Relaxed structures from a DFT study of Sb on Al's site at the I1 stacking fault on (0001) in AlN (P63mc)

They can include metastable forms and reference structures, such as a clean host or a free molecule. Learned potentials proposed many of the starting structures, and made any amorphous part.

A guest at one site (Al131N132Sb), relaxed in r2SCAN:
264
Lattice="9.3213 -5.3817 0 0 10.7633 0 -1.5536 0.8969 27.4203" pbc="T T T"
N 7.77 -2.693 1.881
N 0.001 -0.001 1.88
N 3.106 -0.001 1.879
N 6.214 -0.001 1.883
N 1.554 2.688 1.88
N 4.66 2.689 1.88
N 7.77 2.69 1.883
N 0 5.378 1.884
N 3.108 5.378 1.883
N 6.216 5.381 1.884
N 1.554 8.072 1.88
N 4.66 8.071 1.883
Al 7.77 -4.486 2.466
Al 3.107 -1.794 2.464
Al 6.215 -1.796 2.463
Al 1.554 0.895 2.465
Al 4.66 0.895 2.464
Al 7.769 0.895 2.464
Al 0.001 3.585 2.466
Al 3.107 3.585 2.464
Al 6.214 3.586 2.463
Al 1.554 6.277 2.463
Al 4.661 6.277 2.464
Al 0.001 8.969 2.464
N 3.108 -1.795 4.362
N 6.216 -1.796 4.362
N 1.554 0.895 4.365
N 4.661 0.895 4.362
N 7.769 0.895 4.362
N 0.001 3.586 4.366
N 3.107 3.585 4.362
N 6.214 3.586 4.361
N 1.554 6.277 4.361
N 4.661 6.276 4.362
N 7.769 6.277 4.366
N 0.001 8.969 4.362
Al 7.768 -2.692 4.947
Al 3.109 -0.002 4.947
Al 6.215 -0.002 4.943
Al 1.555 2.689 4.948
Al 4.661 2.689 4.944
Al 7.768 2.689 4.943
Al 0.001 5.381 4.946
Al 3.107 5.38 4.943
Al 6.214 5.379 4.946
Al 1.554 8.071 4.944
Al 4.661 8.071 4.943
Al 0.001 10.761 4.948
N 7.768 -2.692 6.848
N 3.11 -0.003 6.846
N 6.215 -0.002 6.841
N 1.555 2.689 6.848
N 4.661 2.688 6.841
N 7.768 2.69 6.841
N 0.001 5.382 6.846
N 3.107 5.38 6.841
N 6.213 5.379 6.846
N 1.555 8.071 6.841
N 4.661 8.07 6.841
N 0.001 10.761 6.848
Al 6.211 -1.793 7.426
Al 1.557 0.894 7.426
Al 4.665 0.896 7.426
Al 7.765 0.898 7.426
Al 0.001 3.589 7.426
Al 3.112 3.588 7.426
Al 6.214 3.582 7.426
Al 1.557 6.279 7.426
Al 4.658 6.278 7.426
Al 7.766 6.275 7.426
Al 0.001 8.963 7.426
Al 3.108 8.964 7.426
N 6.209 -1.792 9.325
N 1.56 0.892 9.327
N 4.669 0.897 9.324
N 7.763 0.9 9.323
N 0.001 3.592 9.327
N 3.114 3.589 9.325
N 6.213 3.579 9.324
N 1.559 6.282 9.324
N 4.654 6.279 9.323
N 7.763 6.274 9.327
N 0.001 8.961 9.325
N 3.11 8.96 9.324
Al 7.762 -2.689 9.893
Al 3.124 -0.011 9.896
Al 6.217 -0.001 9.92
Al 1.561 2.693 9.893
Al 4.661 2.686 9.92
Al 7.766 2.691 9.92
Al 0.001 5.398 9.896
Al 3.105 5.381 9.92
Al 6.199 5.371 9.896
Al 1.556 8.072 9.92
Al 4.662 8.068 9.92
Al 0.001 10.754 9.893
N 7.766 -2.691 11.79
N 3.136 -0.018 11.786
N 6.224 -0.004 11.824
N 1.557 2.691 11.791
N 4.655 2.682 11.824
N 7.766 2.698 11.824
N 0.001 5.413 11.786
N 3.098 5.378 11.824
N 6.186 5.363 11.786
N 1.557 8.08 11.824
N 4.668 8.064 11.824
N 0.001 10.758 11.791
Al 1.579 0.881 12.309
Al 0.001 3.614 12.309
Al 7.744 6.263 12.309
Al 3.118 -1.798 12.413
Al 6.221 -1.799 12.414
Al 4.668 0.888 12.413
Al 7.771 0.905 12.413
Al 3.102 3.583 12.414
Al 6.205 3.584 12.413
Al 1.551 6.287 12.413
Al 4.654 6.269 12.413
Al 0.001 8.974 12.414
N 1.667 0.83 14.194
N 0.001 3.716 14.194
N 7.655 6.212 14.194
N 3.127 -1.804 14.33
N 6.229 -1.804 14.335
N 4.678 0.883 14.33
N 7.771 0.916 14.33
N 3.094 3.578 14.335
N 6.196 3.578 14.33
N 1.552 6.297 14.33
N 4.645 6.265 14.33
N 0.001 8.984 14.335
Al 7.756 -0.863 14.945
Al 3.145 1.785 14.945
Al 6.215 1.792 14.946
Al 1.567 4.519 14.945
Al 7.744 4.454 14.945
Al 3.108 7.174 14.946
Al 6.177 7.167 14.945
Al 1.579 9.835 14.945
Al 4.673 -0.906 14.952
Sb 0.001 1.792 15.016
Al 4.65 4.476 14.952
Al 0.001 7.187 14.952
N 1.558 -0.878 16.844
N 4.673 -0.905 16.849
N 7.789 -0.906 16.844
N 3.091 1.778 16.844
N 6.215 1.792 16.841
N 1.534 4.476 16.844
N 4.65 4.476 16.849
N 7.764 4.504 16.844
N 0.001 7.187 16.849
N 3.108 7.174 16.841
N 6.231 7.16 16.844
Al 3.112 -1.797 17.454
Al 6.231 -1.805 17.459
Al 4.664 0.892 17.454
Al 7.77 0.9 17.454
Al 3.092 3.577 17.459
Al 6.21 3.585 17.454
Al 1.553 6.281 17.454
Al 4.658 6.273 17.454
Al 0.001 8.986 17.459
Al 1.59 0.874 17.604
Al 0.001 3.628 17.604
Al 7.732 6.256 17.604
N 0.001 1.792 17.671
N 4.679 0.893 19.348
N 7.761 0.911 19.348
N 6.204 3.572 19.348
N 1.561 6.293 19.348
N 4.644 6.275 19.348
N 3.118 8.953 19.348
N 6.22 -1.799 19.357
N 3.103 3.583 19.357
N 0.001 8.974 19.357
N 1.664 0.832 19.478
N 0.001 3.713 19.478
N 7.659 6.214 19.478
Al 0.001 1.792 19.746
Al 4.661 -0.898 19.949
Al 4.662 4.483 19.949
Al 0.001 7.173 19.949
Al 7.749 -0.867 19.997
Al 3.144 1.793 19.997
Al 6.215 1.792 19.953
Al 1.573 4.514 19.997
Al 7.751 4.451 19.997
Al 3.108 7.174 19.953
Al 6.178 7.174 19.997
Al 1.572 9.833 19.997
N 4.655 -0.895 21.848
N 0.001 1.792 21.783
N 4.667 4.486 21.848
N 0.001 7.167 21.848
N 7.746 -0.886 21.88
N 3.13 1.805 21.88
N 6.215 1.792 21.852
N 1.576 4.496 21.88
N 7.768 4.457 21.88
N 3.108 7.174 21.852
N 6.193 7.186 21.88
N 1.554 9.839 21.88
Al 7.782 -4.478 22.397
Al 1.54 0.903 22.397
Al 0.001 3.57 22.397
Al 6.204 -1.79 22.459
Al 4.667 0.893 22.454
Al 7.767 0.901 22.454
Al 3.118 3.592 22.459
Al 6.211 3.582 22.454
Al 1.555 6.282 22.454
Al 4.656 6.275 22.454
Al 0.001 8.956 22.459
Al 3.112 8.964 22.454
N 7.769 -4.486 24.316
N 3.113 -1.798 24.347
N 6.211 -1.793 24.35
N 1.553 0.896 24.316
N 4.666 0.891 24.347
N 7.769 0.901 24.347
N 0.001 3.585 24.316
N 3.112 3.588 24.35
N 6.209 3.584 24.347
N 1.553 6.283 24.347
N 4.657 6.273 24.347
N 0.001 8.963 24.35
Al 1.555 -0.893 24.915
Al 4.662 -0.899 24.936
Al 7.774 -0.901 24.915
Al 0.001 1.792 24.903
Al 3.103 1.789 24.915
Al 6.215 1.792 24.934
Al 1.549 4.481 24.915
Al 4.66 4.483 24.936
Al 7.768 4.489 24.915
Al 0.001 7.175 24.936
Al 3.108 7.174 24.934
Al 6.22 7.17 24.915
N 1.555 -0.897 26.817
N 4.661 -0.899 26.829
N 7.77 -0.899 26.817
N 0 1.792 26.809
N 3.106 1.791 26.817
N 6.215 1.792 26.828
N 1.552 4.482 26.817
N 4.662 4.483 26.829
N 7.768 4.485 26.817
N 0.001 7.173 26.829
N 3.108 7.174 26.828
N 6.216 7.172 26.817
Al 6.218 -1.797 27.402
Al -1.551 0.897 27.4
Al 1.552 0.896 27.399
Al 4.659 0.896 27.406
Al 0 3.584 27.4
Al 3.105 3.585 27.401
Al 6.217 3.587 27.406
Al -1.553 6.274 27.406
Al 1.554 6.274 27.406
Al 4.664 6.278 27.406
Al 0.001 8.971 27.401
Al 3.106 8.969 27.406

A guest at one site (Al131N132Sb), relaxed in r2SCAN:
264
Lattice="9.3213 -5.3817 0 0 10.7633 0 -1.5536 0.8969 27.4203" pbc="T T T"
N 4.657 -2.681 1.865
N 7.767 -2.684 1.872
N 0.003 0.008 1.87
N 3.104 0.008 1.87
N 6.214 0.008 1.861
N 1.554 2.699 1.874
N 4.662 2.697 1.872
N 7.771 2.7 1.865
N -0.001 5.389 1.87
N 3.109 5.389 1.87
N 6.214 5.39 1.861
N 1.554 8.084 1.866
Al 7.768 -4.482 2.454
Al 3.106 -1.785 2.462
Al 6.209 -1.783 2.453
Al 1.554 0.906 2.466
Al 4.661 0.9 2.454
Al 7.764 0.908 2.454
Al -0.001 3.596 2.46
Al 3.108 3.596 2.46
Al 6.219 3.598 2.453
Al 1.554 6.291 2.45
Al 4.665 6.289 2.454
Al 0.001 8.978 2.462
N 7.767 -4.486 4.345
N 6.205 -1.779 4.343
N 4.661 0.896 4.346
N 7.76 0.914 4.347
N 6.224 3.603 4.343
N 1.554 6.299 4.34
N 4.668 6.296 4.347
N 3.105 -1.78 4.359
N 1.554 0.913 4.368
N -0.005 3.6 4.36
N 3.112 3.6 4.36
N 0.003 8.983 4.359
Al 4.658 -2.677 4.95
Al 7.748 -2.691 4.917
Al 6.216 0.009 4.949
Al 1.554 2.71 4.949
Al 4.68 2.691 4.917
Al 7.77 2.705 4.95
Al -0.002 5.409 4.924
Al 3.11 5.409 4.924
Al 6.213 5.39 4.949
Al -0.002 0.012 4.952
Al 3.109 0.012 4.952
Al 1.554 8.087 4.951
N 4.65 -2.672 6.846
N 7.725 -2.705 6.793
N 4.704 2.677 6.793
N 7.779 2.709 6.846
N -0.003 5.423 6.808
N 3.111 5.423 6.808
N 0.003 0.022 6.857
N 3.105 0.022 6.857
N 6.22 0.008 6.851
N 1.554 2.734 6.864
N 6.209 5.389 6.851
N 1.554 8.091 6.85
Al -0.072 3.623 7.343
Al 3.179 3.623 7.343
Al 7.76 -4.472 7.439
Al 3.102 -1.777 7.447
Al 6.205 -1.785 7.444
Al 1.554 0.93 7.425
Al 4.669 0.91 7.439
Al 7.77 0.916 7.444
Al 6.224 3.597 7.444
Al 1.554 6.289 7.424
Al 4.659 6.298 7.444
Al 0.005 8.986 7.447
N -0.329 3.696 9.166
N 3.437 3.696 9.166
N 7.764 -4.472 9.349
N 6.136 -1.776 9.347
N 4.664 0.91 9.349
N 7.754 0.939 9.349
N 6.292 3.606 9.347
N 1.554 6.271 9.333
N 4.674 6.321 9.349
N 3.084 -1.772 9.352
N 1.554 0.922 9.353
N 0.024 8.991 9.352
Al 7.662 -2.683 9.933
Al 6.215 0.008 9.937
Al 4.767 2.698 9.933
Al -0.033 5.394 9.928
Al 3.14 5.394 9.928
Al 6.214 5.39 9.937
Al 1.554 8.069 9.941
Al -0.015 0.009 9.963
Al 3.122 0.009 9.963
Al 7.802 2.709 9.952
Sb 1.554 2.939 10.007
Al 4.626 8.091 9.952
N 7.765 -2.696 11.845
N 6.209 -0.006 11.844
N 4.663 2.686 11.845
N -0.008 5.347 11.848
N 3.115 5.347 11.848
N 6.219 5.375 11.844
N 1.554 8.046 11.846
N 3.104 -0.02 11.863
N 7.775 2.678 11.855
N 4.654 8.06 11.855
N 0.003 10.744 11.863
N 1.554 2.607 12.185
Al 6.205 -1.799 12.445
Al 4.658 0.889 12.446
Al 7.764 0.882 12.443
Al 6.223 3.583 12.445
Al 1.554 6.246 12.435
Al 4.664 6.264 12.443
Al 7.77 6.271 12.446
Al 1.554 0.815 12.549
Al -0.027 3.573 12.532
Al 3.134 3.573 12.532
Al 0.004 8.945 12.452
Al 3.103 8.945 12.452
N 6.209 -1.803 14.357
N 1.554 0.836 14.445
N 4.656 0.886 14.359
N 7.761 0.882 14.357
N -0.021 3.582 14.423
N 3.128 3.582 14.423
N 6.22 3.578 14.357
N 1.554 6.254 14.353
N 4.667 6.263 14.357
N 7.772 6.267 14.359
N 0.003 8.944 14.364
N 3.104 8.944 14.364
Al 4.654 -0.911 14.964
Al 7.75 -0.902 14.988
Al 0.002 1.773 14.99
Al 3.106 1.773 14.99
Al 6.212 1.784 14.963
Al 1.554 4.47 14.988
Al 4.679 4.479 14.988
Al 7.775 4.47 14.964
Al -0.002 7.151 14.963
Al 3.109 7.151 14.963
Al 6.217 7.166 14.963
Al 1.554 9.818 15.004
N 4.658 -0.91 16.862
N 7.758 -0.905 16.878
N -0.003 1.779 16.881
N 3.11 1.779 16.881
N 6.213 1.783 16.861
N 1.554 4.474 16.879
N 4.671 4.477 16.878
N 7.771 4.471 16.862
N -0.001 7.158 16.862
N 3.108 7.158 16.862
N 6.215 7.165 16.861
N 1.554 9.836 16.891
Al 6.21 -1.806 17.46
Al 1.554 0.878 17.458
Al 4.663 0.883 17.46
Al 7.765 0.887 17.459
Al -0.004 3.577 17.458
Al 3.111 3.577 17.458
Al 6.219 3.575 17.46
Al 1.554 6.267 17.46
Al 4.664 6.269 17.459
Al 7.766 6.265 17.46
Al -0.004 8.949 17.463
Al 3.111 8.949 17.463
N 6.213 -1.804 19.354
N 1.554 0.886 19.355
N 4.663 0.886 19.354
N 7.767 0.889 19.354
N -0.001 3.579 19.354
N 3.108 3.579 19.354
N 6.216 3.577 19.354
N 1.554 6.272 19.354
N 4.661 6.271 19.354
N 7.765 6.268 19.354
N -0.003 8.958 19.357
N 3.11 8.958 19.357
Al 4.661 -0.906 19.946
Al 7.767 -0.906 19.941
Al 0 1.785 19.94
Al 3.107 1.785 19.94
Al 6.215 1.785 19.945
Al 1.554 4.476 19.941
Al 4.662 4.476 19.942
Al 7.767 4.475 19.946
Al -0.001 7.166 19.946
Al 3.108 7.166 19.946
Al 6.214 7.167 19.945
Al 1.554 9.856 19.941
N 4.661 -0.902 21.84
N 7.767 -0.902 21.837
N 0 1.789 21.836
N 3.108 1.789 21.836
N 6.214 1.789 21.839
N 1.553 4.48 21.836
N 4.661 4.48 21.837
N 7.768 4.48 21.839
N 0 7.169 21.84
N 3.107 7.17 21.84
N 6.214 7.171 21.839
N 1.554 9.86 21.837
Al 6.215 -1.798 22.428
Al 1.553 0.892 22.424
Al 4.66 0.893 22.427
Al 7.768 0.892 22.428
Al 0 3.583 22.425
Al 3.107 3.583 22.425
Al 6.214 3.583 22.427
Al 1.553 6.273 22.428
Al 4.661 6.274 22.428
Al 7.768 6.275 22.427
Al 0 8.964 22.427
Al 3.107 8.965 22.427
N 7.768 -4.485 24.321
N 3.107 -1.795 24.321
N 6.215 -1.795 24.322
N 1.553 0.897 24.319
N 4.66 0.896 24.322
N 7.768 0.896 24.323
N 0 3.587 24.321
N 3.107 3.587 24.32
N 6.214 3.587 24.321
N 1.553 6.277 24.322
N 4.661 6.278 24.322
N 0 8.968 24.321
Al 6.215 -3.588 24.911
Al 1.553 -0.896 24.909
Al 4.661 -0.898 24.91
Al 7.768 -0.898 24.912
Al 0 1.794 24.91
Al 3.106 1.794 24.91
Al 6.215 1.794 24.91
Al 1.553 4.484 24.911
Al 4.66 4.484 24.91
Al 7.768 4.485 24.909
Al 0 7.175 24.911
Al 3.107 7.175 24.91
N 6.216 -3.584 26.805
N 1.553 -0.892 26.803
N 4.661 -0.894 26.804
N 7.768 -0.894 26.807
N 0 1.799 26.805
N 3.106 1.798 26.805
N 6.215 1.798 26.804
N 1.553 4.488 26.807
N 4.66 4.487 26.804
N 7.768 4.49 26.803
N 0 7.179 26.807
N 3.106 7.179 26.804
Al 3.106 -1.789 27.392
Al 6.214 -1.79 27.396
Al -1.552 0.901 27.395
Al 1.552 0.901 27.395
Al 4.661 0.901 27.39
Al 7.767 0.901 27.395
Al 0 3.591 27.397
Al 3.107 3.591 27.396
Al 6.216 3.593 27.392
Al 1.554 6.282 27.394
Al 4.661 6.283 27.39
Al 0 8.976 27.393

A guest at one site (Al131N132Sb), relaxed in r2SCAN:
264
Lattice="9.3213 -5.3817 0 0 10.7633 0 -1.5536 0.8969 27.4203" pbc="T T T"
N 4.671 -2.693 1.864
N 7.777 -2.692 1.869
N 3.113 -0.006 1.869
N 6.224 -0.006 1.865
N 1.561 2.686 1.873
N 4.668 2.688 1.869
N 7.775 2.683 1.864
N 0.006 5.375 1.869
N 3.114 5.378 1.871
N 6.222 5.377 1.86
N 1.561 8.068 1.86
N 0.006 10.759 1.871
Al 4.672 0.89 2.449
Al 7.77 -4.487 2.453
Al 6.223 -1.798 2.46
Al 1.561 0.891 2.459
Al 7.775 0.891 2.46
Al 0.008 3.583 2.464
Al 3.115 3.584 2.459
Al 6.226 3.585 2.453
Al 1.557 6.277 2.453
Al 4.673 6.277 2.451
Al 0.007 8.959 2.451
Al 3.115 8.96 2.453
N 7.767 -4.485 4.344
N 4.679 0.886 4.339
N 6.233 3.585 4.346
N 1.554 6.279 4.345
N 4.679 6.279 4.342
N 0.009 8.953 4.342
N 3.118 8.954 4.345
N 6.228 -1.799 4.358
N 1.563 0.886 4.359
N 7.779 0.887 4.358
N 0.014 3.579 4.366
N 3.121 3.585 4.359
Al 4.674 -2.696 4.948
Al 3.131 -0.017 4.923
Al 1.571 2.681 4.948
Al 4.686 2.679 4.923
Al 7.779 2.681 4.948
Al 3.117 5.398 4.916
Al 6.222 5.375 4.947
Al 1.562 8.069 4.947
Al -0.01 10.746 4.916
Al 7.778 -2.699 4.951
Al 6.227 -0.008 4.95
Al 0.012 5.377 4.951
N 4.683 -2.691 6.845
N 3.142 -0.024 6.806
N 6.231 -0.01 6.849
N 4.698 2.673 6.807
N 7.779 2.671 6.845
N 3.117 5.425 6.792
N 6.218 5.372 6.85
N 1.564 8.073 6.85
N -0.034 10.732 6.791
N 7.789 -2.7 6.856
N 1.591 2.668 6.863
N 0.018 5.368 6.856
Al 1.548 0.815 7.341
Al 3.174 3.632 7.343
Al 3.125 -1.802 7.443
Al 6.232 -1.799 7.446
Al 4.67 0.891 7.423
Al 7.78 0.884 7.446
Al 0.029 3.57 7.423
Al 6.23 3.576 7.443
Al 1.57 6.279 7.438
Al 4.674 6.282 7.443
Al 7.776 6.264 7.437
Al 0.003 8.956 7.443
N 1.483 0.554 9.162
N 3.364 3.817 9.167
N 4.655 0.9 9.332
N 6.258 3.578 9.348
N 1.567 6.275 9.348
N 4.716 6.336 9.346
N 7.778 6.268 9.347
N -0.023 8.891 9.346
N 3.138 8.935 9.348
N 6.245 -1.785 9.351
N 7.775 0.865 9.351
N 0.022 3.575 9.352
Al 3.102 -0.036 9.927
Al 6.211 0.001 9.94
Al 4.689 2.712 9.928
Al 6.222 5.376 9.936
Al 3.167 5.469 9.932
Al 1.561 8.068 9.936
Al -0.046 10.667 9.931
Al 4.694 -2.671 9.951
Al 7.769 -2.709 9.961
Sb 1.768 2.565 10.006
Al 7.766 2.651 9.951
Al 0.016 5.39 9.961
N 3.074 0.01 11.846
N 6.192 0.013 11.845
N 4.636 2.715 11.847
N 3.105 5.386 11.844
N 6.212 5.389 11.843
N 1.546 8.071 11.843
N -0.004 10.764 11.843
N 4.654 -2.679 11.854
N 7.753 -2.678 11.861
N 7.754 2.691 11.854
N -0.018 5.389 11.861
N 1.483 2.734 12.183
Al 7.763 -4.479 12.445
Al 4.633 0.913 12.434
Al 6.204 3.598 12.442
Al 1.546 6.28 12.445
Al 4.662 6.289 12.444
Al -0.008 8.964 12.443
Al 3.093 8.974 12.442
Al 6.196 -1.778 12.451
Al 1.528 0.882 12.53
Al 7.745 0.906 12.451
Al -0.07 3.629 12.548
Al 3.109 3.619 12.531
N 7.761 -4.475 14.357
N 6.195 -1.779 14.362
N 1.539 0.882 14.421
N 4.64 0.909 14.352
N 7.745 0.907 14.363
N -0.052 3.618 14.444
N 3.114 3.609 14.422
N 6.205 3.601 14.356
N 1.542 6.28 14.358
N 4.656 6.288 14.356
N -0.01 8.97 14.356
N 3.092 8.971 14.356
Al 6.206 -3.575 14.963
Al 4.639 -0.887 14.962
Al 7.727 -0.873 15.003
Al -0.017 1.806 14.988
Al 3.096 1.801 14.987
Al 6.195 1.808 14.962
Al 1.535 4.494 14.988
Al 4.666 4.503 14.987
Al 7.761 4.492 14.962
Al -0.015 7.177 14.963
Al 3.098 7.178 14.962
Al 1.541 9.853 14.986
N 6.205 -3.579 16.861
N 4.645 -0.89 16.86
N 7.742 -0.882 16.889
N -0.013 1.799 16.88
N 3.098 1.799 16.878
N 6.2 1.804 16.861
N 1.543 4.494 16.88
N 4.659 4.497 16.877
N 7.76 4.491 16.86
N -0.012 7.179 16.861
N 3.098 7.18 16.86
N 1.542 9.862 16.877
Al 6.196 -1.787 17.462
Al 1.543 0.899 17.457
Al 4.651 0.902 17.459
Al 7.753 0.91 17.462
Al -0.016 3.597 17.457
Al 3.1 3.597 17.457
Al 6.208 3.595 17.458
Al 1.543 6.287 17.458
Al 4.653 6.289 17.458
Al 7.756 6.283 17.458
Al -0.012 8.971 17.458
Al 3.098 8.972 17.458
N 3.101 -1.791 19.353
N 6.203 -1.791 19.355
N 1.546 0.9 19.353
N 4.655 0.9 19.353
N 7.76 0.905 19.355
N -0.009 3.593 19.353
N 3.101 3.593 19.353
N 6.209 3.592 19.353
N 1.546 6.286 19.353
N 4.653 6.285 19.353
N 7.758 6.282 19.353
N -0.009 8.973 19.353
Al 6.207 -3.584 19.945
Al 1.546 -0.894 19.94
Al 4.653 -0.893 19.945
Al 7.759 -0.892 19.94
Al -0.008 1.798 19.939
Al 3.1 1.798 19.94
Al 6.207 1.799 19.945
Al 1.546 4.489 19.939
Al 4.654 4.49 19.94
Al 7.761 4.489 19.944
Al -0.007 7.18 19.945
Al 3.1 7.18 19.944
N 6.211 -3.586 21.838
N 1.55 -0.895 21.836
N 4.656 -0.894 21.838
N 7.763 -0.894 21.835
N -0.004 1.796 21.835
N 3.103 1.796 21.835
N 6.21 1.797 21.838
N 1.55 4.487 21.835
N 4.657 4.487 21.836
N 7.764 4.487 21.838
N -0.004 7.178 21.838
N 3.103 7.178 21.838
Al 7.765 -4.482 22.426
Al 3.103 -1.792 22.426
Al 6.211 -1.792 22.426
Al 1.55 0.899 22.424
Al 4.656 0.899 22.426
Al 7.764 0.899 22.426
Al -0.004 3.59 22.424
Al 3.103 3.59 22.424
Al 6.211 3.59 22.426
Al 1.55 6.28 22.426
Al 4.657 6.28 22.427
Al -0.003 8.971 22.427
N 7.768 -4.484 24.32
N 3.107 -1.794 24.32
N 6.215 -1.794 24.32
N 1.553 0.897 24.32
N 4.66 0.897 24.32
N 7.768 0.896 24.32
N 0 3.588 24.319
N 3.107 3.588 24.32
N 6.214 3.588 24.32
N 1.553 6.278 24.32
N 4.661 6.279 24.321
N 0 8.969 24.321
Al 6.215 -3.587 24.909
Al 1.554 -0.897 24.908
Al 4.661 -0.897 24.908
Al 7.769 -0.898 24.909
Al 0 1.794 24.91
Al 3.107 1.794 24.91
Al 6.215 1.793 24.908
Al 1.554 4.484 24.91
Al 4.661 4.484 24.908
Al 7.768 4.485 24.909
Al 0 7.174 24.909
Al 3.107 7.175 24.909
N 6.219 -3.589 26.804
N 1.558 -0.898 26.802
N 4.666 -0.899 26.802
N 7.772 -0.9 26.804
N 0.003 1.792 26.806
N 3.111 1.792 26.805
N 6.219 1.791 26.802
N 1.557 4.482 26.805
N 4.664 4.482 26.802
N 7.771 4.483 26.803
N 0.003 7.172 26.804
N 3.11 7.173 26.803
Al 3.113 -1.795 27.391
Al 6.219 -1.795 27.394
Al -1.55 0.895 27.394
Al 1.557 0.894 27.393
Al 4.666 0.893 27.392
Al 0.004 3.585 27.396
Al 3.111 3.586 27.393
Al 6.218 3.584 27.391
Al -1.55 6.275 27.394
Al 1.557 6.276 27.394
Al 4.665 6.276 27.389
Al 0.004 8.967 27.389
